Relaxed point defects in Hf2TiC3 (P-3m1)

Each is one defect in a periodic cell, named by the atoms that it adds and removes. Nearby atoms may have rearranged, and its site needn't be the most stable one. Unless it was free, the lattice is the bulk crystal's, which may come from another functional.

Ge in place of one C atom (C26GeHf18Ti9), relaxed in r2SCAN:
54
Lattice="4.8257 -2.7861 -7.8502 0 5.5723 -7.8502 4.8257 2.7861 7.8502" pbc="T T T"
C 4.83 2.783 -11.786
Hf 3.132 3.666 -10.501
Hf 6.529 3.666 -10.5
Hf 4.83 0.921 -10.431
C 4.83 -0.926 -9.09
C 3.217 1.835 -9.077
C 6.444 1.835 -9.076
C 1.589 4.654 -9.077
C 8.072 4.654 -9.077
Ge 4.83 4.646 -8.934
Ti 3.219 0.004 -7.862
Ti 4.831 2.571 -7.778
C 4.83 0.898 -6.61
C 3.197 3.703 -6.604
C 6.463 3.703 -6.604
Hf 3.201 1.863 -5.278
Hf 6.46 1.863 -5.278
Hf 1.605 4.626 -5.278
Hf 4.831 4.646 -5.332
Hf 8.056 4.626 -5.279
Hf 4.83 -0.926 -5.246
C 3.217 0.006 -3.936
C 6.444 0.005 -3.936
C 1.611 2.787 -3.926
C 4.83 2.804 -3.936
C 8.05 2.787 -3.926
C 3.235 5.567 -3.936
C 6.426 5.567 -3.936
Hf 4.83 1.035 -2.65
Hf 1.604 0.936 -2.581
Hf 8.057 0.937 -2.581
Hf 3.222 3.718 -2.573
Hf 6.439 3.718 -2.573
Hf 4.83 6.503 -2.573
C 3.203 1.877 -1.226
C 6.458 1.877 -1.226
C 4.83 4.646 -1.226
Ti 0.004 0 -0.012
Ti 1.615 2.79 -0.012
Ti 4.83 2.806 0.008
Ti 3.236 5.566 0.008
Ti 6.425 5.567 0.008
Ti 3.034 0.111 0.072
Ti 6.627 0.111 0.072
C 1.584 0.948 1.24
C 8.076 0.948 1.24
C 4.83 0.959 1.246
C 3.23 3.722 1.23
C 6.431 3.722 1.23
C 4.83 6.494 1.23
Hf 3.235 1.877 2.572
Hf 6.426 1.877 2.572
Hf 4.83 4.646 2.572
C 4.83 2.792 3.925
